Relaxed structures: Cs12Pt6CP11

A second C atom was put on P sites at different distances from the first, in C-doped Cs2PtP2. All runs used one cell of 30 atoms, in which the atoms and the lattice relaxed.

Cs12Pt6CP11 (P1), spin-polarized, relaxed in r2SCAN:
30
Lattice="-6.8367 -0.0424 -6.3561 -3.4662 -7.3674 6.3578 -3.3726 7.3236 6.3568" pbc="T T T"
P -7.664 -1.641 -4.726
Pt -6.663 -0.083 -3.115
P -7.959 1.412 -1.584
P -5.77 1.475 -1.58
Cs -6.887 -3.165 -1.496
Cs -3.44 -1.261 -1.53
Pt -6.835 0.013 0.002
Cs -10.239 -4.328 1.561
P -7.897 -1.453 1.586
P -5.719 -1.392 1.592
Cs -10.307 1.121 1.591
Cs -3.369 1.21 1.574
Cs -7.079 3.242 1.593
C -9.305 6.226 1.629
Pt -6.845 0.02 3.17
P -4.584 -6.025 4.747
Cs -6.808 -3.178 4.715
Cs -10.235 -1.336 4.721
Cs -3.429 -1.19 4.743
P -12.606 1.317 4.746
Cs -3.404 4.183 4.729
P -7.975 1.387 4.788
P -5.798 1.445 4.788
Pt -13.504 -0.168 6.345
Pt -6.856 -0.063 6.342
P -7.904 -1.557 7.914
P -5.729 -1.503 7.904
Cs -10.318 0.967 7.953
Cs -6.841 3.058 7.98
Pt -6.838 -0.11 9.52

Cs12Pt6CP11 (P1), spin-polarized, relaxed in PBEsol:
30
Lattice="-6.6797 -0.0377 -6.2073 -3.3787 -7.355 6.2058 -3.2968 7.3153 6.2044" pbc="T T T"
P -7.523 -1.649 -4.623
Pt -6.523 -0.085 -3.026
Cs -6.714 -3.147 -1.474
Cs -3.347 -1.225 -1.507
P -7.811 1.438 -1.541
P -5.609 1.496 -1.534
Pt -6.687 0.006 0
Cs -10.001 -4.322 1.527
P -7.751 -1.482 1.55
Cs -10.06 1.106 1.546
Cs -3.279 1.156 1.542
P -5.564 -1.429 1.55
Cs -6.897 3.218 1.555
C -9.088 6.229 1.579
Pt -6.684 0.015 3.09
P -4.502 -5.967 4.627
Cs -6.653 -3.164 4.611
Cs -9.995 -1.291 4.619
Cs -3.341 -1.176 4.631
P -12.279 1.364 4.623
Cs -3.322 4.186 4.615
P -7.811 1.412 4.672
P -5.625 1.462 4.666
Pt -13.201 -0.161 6.161
Pt -6.687 -0.056 6.194
P -7.744 -1.569 7.729
P -5.56 -1.516 7.721
Cs -10.074 0.957 7.76
Cs -6.676 3.055 7.778
Pt -6.68 -0.099 9.297

Cs12Pt6CP11 (P1), spin-polarized, relaxed in HSE06:
30
Lattice="-6.8628 -0.0486 -6.4073 -3.4907 -7.3608 6.4139 -3.3842 7.312 6.4138" pbc="T T T"
P -7.676 -1.639 -4.765
Pt -6.722 -0.075 -3.157
P -7.99 1.378 -1.589
P -5.814 1.464 -1.601
Cs -6.937 -3.163 -1.493
Cs -3.481 -1.232 -1.54
Pt -6.847 0.013 0.01
Cs -10.269 -4.32 1.575
P -7.904 -1.438 1.609
P -5.736 -1.367 1.622
Cs -10.343 1.096 1.615
Cs -3.353 1.17 1.585
Cs -7.063 3.211 1.599
C -9.353 6.221 1.648
Pt -6.871 0.019 3.213
Cs -10.279 -1.305 4.749
P -4.609 -6.059 4.787
Cs -6.843 -3.186 4.76
Cs -3.465 -1.146 4.798
P -12.681 1.293 4.798
P -8.007 1.372 4.836
P -5.84 1.441 4.843
Cs -3.429 4.172 4.759
Pt -13.586 -0.182 6.411
Pt -6.888 -0.063 6.402
P -7.92 -1.554 7.981
P -5.754 -1.489 7.966
Cs -10.386 0.893 8.024
Cs -6.888 3.039 8.063
Pt -6.863 -0.122 9.601

Cs6Pt3CP5 (P1), close pair, relaxed in r2SCAN:
30
Lattice="-6.871 -0.0097 -6.2874 -3.5536 -7.2189 6.4019 -3.5166 7.1914 6.3851" pbc="T T T"
Pt -6.811 0.036 -5.978
C -7.307 -1.485 -4.593
Pt -6.774 0.168 -3.401
P -5.56 1.376 -1.746
P -7.721 1.635 -1.748
Cs -6.896 -3.025 -1.47
Cs -3.214 -1.309 -0.967
Pt -6.81 0.238 -0.058
Cs -10.258 -3.99 1.485
P -7.993 -1.106 1.529
Cs -3.739 1.83 1.545
P -5.812 -1.194 1.605
Cs -10.705 1.109 1.78
Cs -7.628 3.378 1.765
C -11.177 4.48 1.829
Pt -6.927 0.189 3.226
Cs -3.201 -0.919 4.375
Cs -6.686 -3.023 4.639
Cs -10.181 -1.401 4.696
P -4.516 -5.965 4.904
P -8.02 1.48 4.929
P -12.735 1.008 4.986
P -5.847 1.372 4.991
Cs -3.391 4.094 5.01
Pt -7.062 -0.106 6.459
P -6.061 -1.654 8.005
P -8.233 -1.575 7.982
Cs -10.447 1.056 8.066
Cs -7.071 2.977 8.181
Pt -7.103 -0.233 9.645

Cs6Pt3CP5 (P1), close pair, relaxed in PBEsol:
30
Lattice="-6.7149 0.0029 -6.193 -3.3926 -7.2263 6.2325 -3.3868 7.217 6.2203" pbc="T T T"
Pt -6.726 0.074 -5.916
Pt -6.675 0.145 -3.349
P -5.465 1.379 -1.709
P -7.647 1.544 -1.688
Cs -6.773 -3.04 -1.474
Cs -3.199 -1.273 -1.144
Pt -6.64 0.167 -0.042
Cs -9.979 -4.035 1.467
P -7.769 -1.23 1.531
Cs -3.57 1.704 1.507
P -5.58 -1.255 1.573
Cs -10.276 1.159 1.618
Cs -7.307 3.356 1.626
C -10.373 5.696 1.646
C -10.566 4.426 1.663
Pt -6.705 0.187 3.122
Cs -6.573 -3.035 4.544
Cs -9.9 -1.246 4.536
Cs -3.253 -0.953 4.454
P -4.42 -5.905 4.745
P -12.341 1.133 4.772
P -7.813 1.544 4.754
P -5.631 1.505 4.785
Cs -3.256 4.159 4.781
Pt -6.778 -0.024 6.238
P -5.751 -1.569 7.748
P -7.935 -1.533 7.723
Cs -10.072 1.114 7.819
Cs -6.689 3.07 7.927
Pt -6.824 -0.134 9.343

Cs6Pt3CP5 (P1), middle pair, relaxed in r2SCAN:
30
Lattice="-6.7979 -0.0039 -6.3432 -3.4205 -7.304 6.3618 -3.3971 7.2798 6.3459" pbc="T T T"
Pt -6.656 -0.101 -3.085
Cs -7.044 -3.303 -1.494
Cs -3.245 -1.115 -1.518
P -7.915 1.341 -1.506
P -5.724 1.418 -1.534
Pt -6.762 -0.078 0.025
C -9.459 6.482 1.502
P -0.902 -1.572 1.573
P -7.898 -1.461 1.627
Cs -7.111 3.246 1.59
Cs -10.213 -4.271 1.668
P -5.719 -1.481 1.655
Cs -10.334 1.116 1.688
Cs -3.435 1.184 1.651
Pt -6.814 0.019 3.181
C -12.513 1.173 4.643
P -4.073 -5.65 4.705
Cs -10.239 -1.108 4.711
Cs -3.355 4.12 4.688
Cs -6.818 -3.142 4.818
Cs -3.477 -1.251 4.81
P -5.697 1.412 4.78
P -7.869 1.47 4.781
Pt -13.342 -0.063 6.141
Pt -6.822 -0.012 6.368
P -5.803 -1.545 7.936
P -7.996 -1.446 7.91
Cs -10.267 1.133 7.904
Cs -6.76 3.107 7.882
Pt -6.777 -0.058 9.547

Cs6Pt3CP5 (P1), middle pair, relaxed in PBEsol:
30
Lattice="-6.6492 -0.0009 -6.2095 -3.3425 -7.2681 6.2278 -3.3262 7.2471 6.2123" pbc="T T T"
Pt -6.517 -0.103 -2.978
Cs -6.9 -3.282 -1.47
Cs -3.171 -1.074 -1.485
P -7.783 1.369 -1.453
P -5.583 1.441 -1.468
Pt -6.635 -0.083 0.041
P -0.91 -1.57 1.54
C -9.248 6.47 1.484
Cs -9.991 -4.269 1.636
P -7.766 -1.492 1.608
P -5.577 -1.511 1.627
Cs -3.354 1.137 1.625
Cs -6.938 3.217 1.563
Cs -10.097 1.108 1.655
Pt -6.667 0.015 3.117
C -12.226 1.179 4.526
P -4.008 -5.59 4.583
Cs -10.004 -1.078 4.608
Cs -3.281 4.124 4.589
Cs -6.664 -3.128 4.718
Cs -3.398 -1.226 4.709
P -5.536 1.434 4.67
P -7.718 1.498 4.677
Pt -13.06 -0.057 5.995
Pt -6.664 -0.003 6.228
P -7.844 -1.469 7.725
Cs -10.027 1.116 7.73
Cs -6.599 3.099 7.702
P -5.642 -1.559 7.754
Pt -6.619 -0.05 9.317

Cs6Pt3CP5 (P1), middle pair, relaxed in HSE06:
30
Lattice="-6.834 0.0383 -6.4062 -3.4298 -7.2244 6.4641 -3.5039 7.2528 6.4556" pbc="T T T"
Pt -6.766 -0.045 -3.154
Cs -3.178 -0.968 -1.588
Cs -7.053 -3.232 -1.514
P -7.937 1.359 -1.499
P -5.757 1.372 -1.543
Pt -6.824 -0.055 0.065
P -0.957 -1.46 1.527
C -9.632 6.477 1.544
Cs -7.154 3.209 1.617
P -5.865 -1.483 1.727
P -8.029 -1.363 1.674
Cs -10.358 -4.145 1.807
Cs -3.572 1.128 1.778
Cs -10.512 1.169 1.817
Pt -6.912 0.034 3.268
P -3.861 -5.498 4.773
Cs -10.313 -1.026 4.837
C -12.519 1.197 4.758
Cs -3.423 4.111 4.778
Cs -6.852 -3.095 4.944
P -5.748 1.377 4.876
P -7.908 1.52 4.868
Cs -3.505 -1.219 4.995
Pt -13.45 0.053 6.279
Pt -6.92 0.03 6.488
Cs -6.951 3.163 7.938
Cs -10.492 1.193 8.002
P -5.962 -1.516 8.09
P -8.137 -1.277 8.087
Pt -6.853 0.024 9.72

Cs6Pt3CP5 (P1), far pair, relaxed in r2SCAN:
30
Lattice="-6.7829 -0.032 -6.2946 -3.4227 -7.3891 6.2907 -3.3722 7.3844 6.3112" pbc="T T T"
Pt -6.637 -0.086 -3.019
Cs -6.812 -3.212 -1.452
P -7.874 1.43 -1.51
P -5.691 1.467 -1.521
Pt -6.767 -0.007 0.029
Cs -10.13 -4.339 1.501
P -0.952 -1.585 1.589
P -7.867 -1.449 1.604
P -5.688 -1.444 1.619
Cs -10.303 1.078 1.568
Cs -3.359 1.196 1.605
C -9.462 6.548 1.582
Cs -6.873 3.318 1.691
Pt -6.794 0.035 3.155
P -4.498 -5.967 4.63
Cs -3.373 4.195 4.608
Cs -6.8 -3.152 4.734
Cs -10.088 -1.26 4.704
Cs -3.435 -1.237 4.735
P -12.449 1.401 4.665
P -5.657 1.461 4.716
P -7.857 1.474 4.764
Cs -6.689 6.132 4.804
Pt -13.413 -0.138 6.151
Pt -6.86 -0.017 6.339
P -5.989 -1.644 7.838
C -7.77 -1.303 7.838
Cs -6.783 3.116 7.846
Cs -10.069 0.883 7.866
Pt -6.889 -0.076 9.393

Cs6Pt3CP5 (P1), far pair, relaxed in PBEsol:
30
Lattice="-6.6393 -0.0296 -6.1636 -3.3449 -7.3516 6.1568 -3.2998 7.3483 6.1761" pbc="T T T"
Pt -6.501 -0.104 -2.932
Cs -3.246 -1.234 -1.47
P -7.732 1.444 -1.474
P -5.539 1.473 -1.476
Cs -6.675 -3.181 -1.421
Pt -6.632 -0.006 0.048
Cs -9.915 -4.333 1.469
Cs -10.071 1.079 1.531
C -9.246 6.49 1.547
P -0.97 -1.591 1.554
P -7.732 -1.472 1.585
P -5.543 -1.475 1.593
Cs -3.278 1.151 1.577
Cs -6.704 3.302 1.646
Pt -6.644 0.035 3.093
P -4.432 -5.924 4.526
Cs -3.29 4.19 4.502
Cs -6.66 -3.139 4.639
Cs -9.87 -1.219 4.6
Cs -3.361 -1.205 4.642
P -12.159 1.419 4.553
P -5.499 1.494 4.605
P -7.708 1.509 4.652
Pt -13.135 -0.151 5.996
Pt -6.707 -0.005 6.184
C -7.601 -1.296 7.649
P -5.813 -1.653 7.653
Cs -9.867 0.863 7.697
Cs -6.636 3.097 7.682
Pt -6.736 -0.068 9.174

Cs6Pt3CP5 (P1), far pair, relaxed in HSE06:
30
Lattice="-6.8488 0.0665 -6.3926 -3.3546 -7.2974 6.3946 -3.5026 7.3704 6.3991" pbc="T T T"
C -6.237 -0.668 -4.806
Pt -6.733 0.074 -3.079
Cs -6.786 -3.115 -1.496
P -5.697 1.51 -1.534
P -7.866 1.576 -1.488
Pt -6.806 0.073 0.023
Cs -10.254 -4.123 1.504
P -5.793 -1.389 1.631
P -1.04 -1.444 1.632
P -7.96 -1.304 1.606
Cs -10.498 1.031 1.635
Cs -3.465 1.23 1.598
Cs -6.811 3.345 1.755
Pt -6.845 0.102 3.2
P -4.353 -5.792 4.671
Cs -6.719 -3.071 4.686
Cs -3.344 -1.153 4.726
P -12.522 1.426 4.673
P -5.644 1.38 4.821
P -7.82 1.611 4.822
Cs -3.375 4.188 4.833
Cs -6.782 6.223 4.798
Cs -10.007 -1.113 4.971
Pt -13.584 0.088 6.255
Pt -6.938 0.043 6.441
C -8.064 -1.1 7.936
Cs -6.886 3.161 7.928
P -6.375 -1.681 7.957
Cs -10.214 1.082 8.001
Pt -7.027 -0.028 9.521
